Relaxed structures from a DFT study of SiMe2(OMe)2 adsorbed on α-cristobalite SiO2(101) with 4.9 single silanols per nm²

They can include metastable forms and reference structures, such as a clean host or a free molecule. Learned potentials proposed many of the starting structures, and made any amorphous part.

A slab (C4H28O66Si33), relaxed in r2SCAN+rVV10 with the first 40 atoms held:
131
Lattice="12.8567 0 0 -2.0524 12.6918 0 0 0 29" pbc="T T F"
H 7.08 2.814 5
H 3.353 5.987 5
H -0.375 9.16 5
H 8.755 12.333 5
H 1.73 0.184 5.474
H 10.859 3.357 5.474
H 7.132 6.53 5.474
H 3.405 9.703 5.474
O 5.86 1.102 6.332
O 2.133 4.275 6.332
O 11.262 7.448 6.332
O 7.535 10.621 6.332
Si 6.589 2.542 6.355
Si 2.862 5.715 6.355
Si -0.866 8.888 6.355
Si 8.264 12.061 6.355
Si 2.254 0.294 6.843
O 9.267 0.518 6.773
Si 11.383 3.467 6.843
O 5.539 3.691 6.773
Si 7.656 6.64 6.843
O 1.812 6.864 6.773
Si 3.929 9.813 6.843
O 10.941 10.037 6.773
O 0 2.816 6.898
O 9.129 5.989 6.898
O 5.402 9.162 6.898
O 1.675 12.335 6.898
Si 5.232 0.017 7.345
O 2.383 1.84 7.29
Si 1.505 3.19 7.345
O 11.512 5.013 7.29
Si 10.634 6.363 7.345
O 7.785 8.186 7.29
Si 6.907 9.536 7.345
O 4.058 11.358 7.29
O 7.806 2.577 7.414
O 4.078 5.75 7.414
O 0.351 8.923 7.414
O 9.48 12.096 7.414
Si 1.646 8.065 7.849
Si 10.776 11.24 7.845
Si 9.107 1.719 7.852
O 10.408 2.676 7.863
Si 5.376 4.893 7.857
O 6.682 5.844 7.864
O 2.954 9.014 7.867
O -0.772 12.188 7.865
O 5.273 0.62 8.843
O 1.556 3.837 8.82
O 10.654 6.992 8.832
O 6.954 10.148 8.836
O 1.403 7.498 9.341
O 10.536 10.672 9.334
O 8.932 1.145 9.35
O 5.17 4.346 9.366
O 0.147 2.103 10.187
O 9.206 5.322 10.248
Si 4.659 0.362 10.311
Si 0.895 3.536 10.252
Si 10 6.732 10.281
O 5.53 8.475 10.274
Si 6.317 9.892 10.292
O 1.812 11.645 10.311
O 3.636 1.571 10.643
O -0.161 4.705 10.601
O 9 7.941 10.65
O 5.304 11.104 10.62
Si 11.091 10.847 10.841
Si 9.429 1.352 10.879
Si 5.656 4.529 10.903
Si 1.919 7.655 10.865
O 3.392 7.013 10.992
O -0.306 10.175 10.952
O 10.911 0.749 11.098
O 7.126 3.899 11.098
Si 12.462 1.093 11.34
O 9.526 2.917 11.265
O 5.755 6.08 11.347
O 2.039 9.198 11.324
O -1.617 12.403 11.258
O 5.822 0.375 11.432
O 2.047 3.558 11.388
Si 8.666 4.279 11.373
O 11.173 6.705 11.399
Si 4.903 7.459 11.368
O 7.472 9.893 11.424
Si 1.204 10.586 11.372
Si -0.367 5.834 11.74
O 8.401 0.562 11.834
Si 3.371 2.703 11.764
O 0.902 6.833 11.824
Si 8.819 9.074 11.8
O 10.076 10.087 11.838
Si 5.107 12.216 11.786
O 4.619 3.726 11.858
O -0.172 1.817 12.789
O 8.803 4.949 12.849
O 4.981 8.209 12.805
O 1.276 11.28 12.835
H 0.733 1.778 13.131
O 3.013 1.999 13.191
H -0.483 4.154 13.204
O -0.63 5.109 13.179
H 9.695 5.083 13.187
H -0.814 8.76 13.239
H 5.114 10.537 13.23
O 4.941 11.486 13.22
H 3.387 1.124 13.349
O 8.745 8.419 13.277
H 3.28 5.667 13.445
H 8.156 7.669 13.398
H 4.27 7.971 13.443
H 1.088 10.652 13.564
H 1.696 5.763 14.224
C 2.746 6.043 14.318
C -0.512 8.565 14.267
H -0.474 7.484 14.421
O 2.902 7.467 14.353
O 0.765 9.174 14.499
H 3.357 10.504 14.832
H -1.252 8.998 14.941
H 3.171 5.593 15.217
Si 2.026 8.493 15.322
C 3.136 9.908 15.721
H 4.085 9.567 16.14
H 2.665 10.573 16.447
H 0.735 6.707 16.474
C 1.381 7.534 16.774
H 2.203 7.114 17.358
H 0.801 8.184 17.432

A slab (C4H28O66Si33), relaxed in r2SCAN+rVV10 with the first 40 atoms held:
131
Lattice="12.8567 0 0 -2.0524 12.6918 0 0 0 29" pbc="T T F"
H 7.08 2.814 5
H 3.353 5.987 5
H -0.375 9.16 5
H 8.755 12.333 5
H 1.73 0.184 5.474
H 10.859 3.357 5.474
H 7.132 6.53 5.474
H 3.405 9.703 5.474
O 5.86 1.102 6.332
O 2.133 4.275 6.332
O 11.262 7.448 6.332
O 7.535 10.621 6.332
Si 6.589 2.542 6.355
Si 2.862 5.715 6.355
Si -0.866 8.888 6.355
Si 8.264 12.061 6.355
Si 2.254 0.294 6.843
O 9.267 0.518 6.773
Si 11.383 3.467 6.843
O 5.539 3.691 6.773
Si 7.656 6.64 6.843
O 1.812 6.864 6.773
Si 3.929 9.813 6.843
O 10.941 10.037 6.773
O 0 2.816 6.898
O 9.129 5.989 6.898
O 5.402 9.162 6.898
O 1.675 12.335 6.898
Si 5.232 0.017 7.345
O 2.383 1.84 7.29
Si 1.505 3.19 7.345
O 11.512 5.013 7.29
Si 10.634 6.363 7.345
O 7.785 8.186 7.29
Si 6.907 9.536 7.345
O 4.058 11.358 7.29
O 7.806 2.577 7.414
O 4.078 5.75 7.414
O 0.351 8.923 7.414
O 9.48 12.096 7.414
Si 9.111 1.722 7.847
Si 10.773 11.237 7.847
O 10.408 2.681 7.862
Si 5.378 4.892 7.852
O 6.679 5.848 7.864
Si 1.649 8.065 7.854
O 2.953 9.018 7.865
O -0.774 12.185 7.866
O 1.539 3.845 8.814
O 10.676 7.015 8.818
O 6.924 10.158 8.833
O 5.245 0.617 8.852
O 8.959 1.149 9.346
O 5.201 4.306 9.349
O 10.499 10.664 9.33
O 1.448 7.493 9.353
O 0.156 2.119 10.221
O 9.196 5.354 10.2
Si 4.617 0.375 10.323
Si 0.891 3.561 10.256
Si 10 6.759 10.252
O 5.469 8.545 10.314
Si 6.282 9.947 10.295
O 1.773 11.655 10.314
O -0.165 4.735 10.602
O 8.986 7.96 10.599
O 5.309 11.187 10.627
O 3.617 1.596 10.681
Si 11.056 10.825 10.838
Si 9.459 1.39 10.867
Si 5.69 4.528 10.877
Si 1.93 7.667 10.889
O -0.339 10.156 10.909
O 10.923 0.769 11.134
O 7.163 3.916 11.132
O 3.403 7.047 11.1
O 9.579 2.962 11.223
O 5.801 6.097 11.235
O -1.633 12.38 11.248
Si 8.709 4.313 11.345
O 2.036 9.221 11.321
Si 12.485 1.089 11.365
O 2.058 3.61 11.368
O 11.154 6.739 11.386
Si 4.935 7.454 11.39
O 7.458 9.944 11.405
Si 1.151 10.578 11.36
O 5.779 0.376 11.456
Si -0.387 5.867 11.739
O 8.392 0.66 11.823
Si 3.371 2.76 11.786
O 4.658 3.744 11.848
O 0.889 6.856 11.832
Si 8.768 9.07 11.761
O 10.047 10.058 11.844
Si 5.115 12.297 11.796
O -0.114 1.773 12.825
O 8.933 5.002 12.811
O 1.089 11.204 12.846
O 5.053 8.046 12.9
H 0.806 1.757 13.133
H 9.847 4.981 13.131
O 2.984 2.158 13.236
O -0.737 5.144 13.16
H 8.689 7.399 13.242
H 5.927 8.339 13.186
O 8.458 8.333 13.178
H -0.388 4.255 13.288
O 5.107 11.635 13.263
H 1.837 11.091 13.457
H 6.037 2.274 13.718
H 4.285 11.348 13.696
H 3.641 1.656 13.76
H 3.383 9.047 14.498
H 6.953 1.041 14.601
C 6.089 1.705 14.645
O 4.868 0.955 14.766
O 2.965 11.032 14.803
H 0.185 12.303 15.182
C 2.981 9.678 15.29
H 6.184 2.395 15.485
H 1.968 9.355 15.54
Si 2.56 12.356 15.749
C 0.754 12.301 16.114
H 3.623 9.599 16.169
H 2.498 0.472 16.707
H 0.482 11.4 16.668
H 4.722 12.35 16.935
C 3.671 12.401 17.228
H 5.575 0.63 17.796
H 3.472 11.566 17.904

A slab (C4H28O66Si33), relaxed in r2SCAN+rVV10 with the first 40 atoms held:
131
Lattice="12.8567 0 0 -2.0524 12.6918 0 0 0 29" pbc="T T F"
H 7.08 2.814 5
H 3.353 5.987 5
H -0.375 9.16 5
H 8.755 12.333 5
H 1.73 0.184 5.474
H 10.859 3.357 5.474
H 7.132 6.53 5.474
H 3.405 9.703 5.474
O 5.86 1.102 6.332
O 2.133 4.275 6.332
O 11.262 7.448 6.332
O 7.535 10.621 6.332
Si 6.589 2.542 6.355
Si 2.862 5.715 6.355
Si -0.866 8.888 6.355
Si 8.264 12.061 6.355
Si 2.254 0.294 6.843
O 9.267 0.518 6.773
Si 11.383 3.467 6.843
O 5.539 3.691 6.773
Si 7.656 6.64 6.843
O 1.812 6.864 6.773
Si 3.929 9.813 6.843
O 10.941 10.037 6.773
O 0 2.816 6.898
O 9.129 5.989 6.898
O 5.402 9.162 6.898
O 1.675 12.335 6.898
Si 5.232 0.017 7.345
O 2.383 1.84 7.29
Si 1.505 3.19 7.345
O 11.512 5.013 7.29
Si 10.634 6.363 7.345
O 7.785 8.186 7.29
Si 6.907 9.536 7.345
O 4.058 11.358 7.29
O 7.806 2.577 7.414
O 4.078 5.75 7.414
O 0.351 8.923 7.414
O 9.48 12.096 7.414
Si 9.107 1.721 7.849
O 10.408 2.677 7.863
Si 5.378 4.891 7.853
O 6.679 5.848 7.863
Si 1.649 8.064 7.852
O 2.953 9.018 7.864
Si 10.781 11.238 7.853
O -0.775 12.195 7.864
O 5.252 0.656 8.824
O 1.524 3.832 8.824
O 10.663 7.02 8.815
O 6.898 10.164 8.834
O 5.196 4.301 9.346
O 1.437 7.486 9.345
O 8.932 1.152 9.35
O 10.595 10.667 9.354
O 9.167 5.381 10.207
Si 9.972 6.786 10.246
O 1.733 11.691 10.244
Si 4.576 0.414 10.264
O 0.069 2.18 10.254
Si 0.855 3.597 10.268
O 5.444 8.558 10.326
Si 6.241 9.967 10.296
O 3.558 1.628 10.585
O -0.166 4.803 10.599
O 8.966 8.003 10.575
O 5.26 11.205 10.627
Si 9.399 1.401 10.879
Si 5.66 4.532 10.882
Si 1.921 7.69 10.878
Si 11.067 10.88 10.89
O 3.382 7.053 11.098
O -0.32 10.271 11.147
O 10.859 0.775 11.165
O 9.534 2.974 11.224
O 7.136 3.932 11.151
O 5.772 6.101 11.226
O 2.052 9.256 11.248
O -1.678 12.447 11.263
O 5.722 0.436 11.4
Si 12.412 1.137 11.389
O 2.015 3.616 11.396
Si 8.68 4.337 11.353
O 11.124 6.787 11.382
Si 4.913 7.461 11.403
O 7.427 9.981 11.399
Si 1.232 10.638 11.378
Si 3.338 2.747 11.738
Si -0.41 5.929 11.74
Si 8.741 9.104 11.743
O 8.331 0.664 11.836
O 4.61 3.741 11.829
O 0.861 6.922 11.835
O 10.01 10.106 11.841
Si 5.025 12.325 11.784
O 8.929 5.03 12.811
O 1.471 11.309 12.845
O -0.213 1.803 12.861
O 5.03 8.032 12.911
H 9.85 5.024 13.114
H 0.699 1.782 13.183
O 2.991 2.018 13.154
O -0.786 5.213 13.156
H 8.691 7.439 13.244
H 5.902 8.276 13.238
O 8.434 8.365 13.159
H 2.354 11.201 13.221
O 4.771 11.661 13.227
H 3.386 1.154 13.315
H 8.075 11.745 13.259
H -0.364 4.372 13.362
H 5.516 11.7 13.876
H 10.211 2.404 14.132
H 8.443 2.311 14.265
C 8.127 11.711 14.347
H 8.445 10.717 14.665
H 8.855 12.455 14.681
C 9.365 2.527 14.816
O 6.824 11.998 14.872
H 9.326 3.563 15.155
H 6.493 1.11 15.351
O 9.536 1.682 15.946
Si 8.677 0.31 16.186
C 6.849 0.599 16.249
H 4.253 12.346 16.325
H 6.584 1.211 17.113
H 8.396 12.027 17.585
C 7.332 12.237 17.713
H 6.829 11.299 17.952
H 9.281 0.215 18.568
